Relaxed surfaces of SrPdF4 (I4/mcm)

Miller indices refer to the conventional cell with roughly a = 5.8 Å, c = 10.8 Å. A slab's termination, or an adsorbate's site, needn't be the most stable one. Unless it was free, the lattice is the bulk crystal's, which may come from another functional.

A (100) slab (32 F, 8 Pd and 8 Sr atoms), relaxed in r2SCAN:
48
Lattice="5.8272 0 0 0 10.673 0 0 0 26.1191" pbc="T T F"
F 1.223 1.352 7.764
F 4.604 3.984 7.764
F 4.604 6.689 7.764
F 1.223 9.321 7.764
Pd 0.128 0 8.654
Pd 5.699 5.336 8.654
Sr 2.914 2.668 8.772
Sr 2.914 8.005 8.772
F 4.862 1.403 9.591
F 0.965 3.933 9.591
F 0.965 6.74 9.591
F 4.862 9.27 9.591
F 1.952 1.418 10.679
F 3.875 3.919 10.679
F 3.875 6.754 10.679
F 1.952 9.255 10.679
Pd 2.946 0 11.647
Sr 0 2.668 11.57
Pd 2.881 5.336 11.647
Sr 0 8.005 11.57
F 3.94 1.412 12.614
F 1.887 3.925 12.614
F 1.887 6.748 12.614
F 3.94 9.261 12.614
F 1.026 1.412 13.505
F 4.801 3.925 13.505
F 4.801 6.748 13.505
F 1.026 9.261 13.505
Pd 0.032 0 14.473
Sr 2.914 2.668 14.549
Pd 5.795 5.336 14.473
Sr 2.914 8.005 14.549
F 4.866 1.418 15.44
F 0.961 3.919 15.44
F 0.961 6.754 15.44
F 4.866 9.255 15.44
F 1.948 1.403 16.528
F 3.879 3.933 16.528
F 3.879 6.74 16.528
F 1.948 9.27 16.528
Sr 0 2.668 17.347
Sr 0 8.005 17.347
Pd 3.042 0 17.465
Pd 2.786 5.336 17.465
F 4.137 1.352 18.355
F 1.691 3.984 18.355
F 1.691 6.689 18.355
F 4.137 9.321 18.355

A (110) slab (24 F, 6 Pd and 6 Sr atoms), relaxed in r2SCAN with the first 12 atoms held:
36
Lattice="6.7421 0 0 -1.7057 6.5228 0 0 0 26.3625" pbc="T T F"
F 5.223 0.337 11.82
Pd 1.259 1.631 11.82
F 4.037 2.924 11.82
F 1.807 4.646 11.82
Pd 3.777 4.892 11.82
F -0.995 5.138 11.82
F 2.374 0.77 13.219
F 0.144 2.492 13.219
Sr 4.63 1.631 13.881
Sr 0.406 4.892 13.881
F 4.892 4.031 14.542
F 2.662 5.753 14.542
F 5.95 1.174 7.66
Pd 1.226 1.588 7.702
F -0.369 6.053 7.66
F 3.131 1.85 7.811
F 0.998 3.498 7.811
Pd 4.495 5.821 8.301
F 4.937 4.067 9.051
F 2.685 5.805 9.051
Sr 4.525 1.727 9.744
Sr 0.526 4.815 9.744
F 2.351 0.728 10.431
F 0.11 2.459 10.431
Pd 3.776 4.891 15.944
F 6.032 1.384 15.966
Pd 1.258 1.629 15.978
F 3.225 1.874 15.964
F 0.997 3.595 15.964
F -0.187 6.186 15.966
F 4.842 4.065 17.37
F 2.708 5.713 17.37
Sr 4.628 1.627 18.01
Sr 0.404 4.889 18.01
F 2.765 0.462 18.927
F -0.252 2.792 18.927
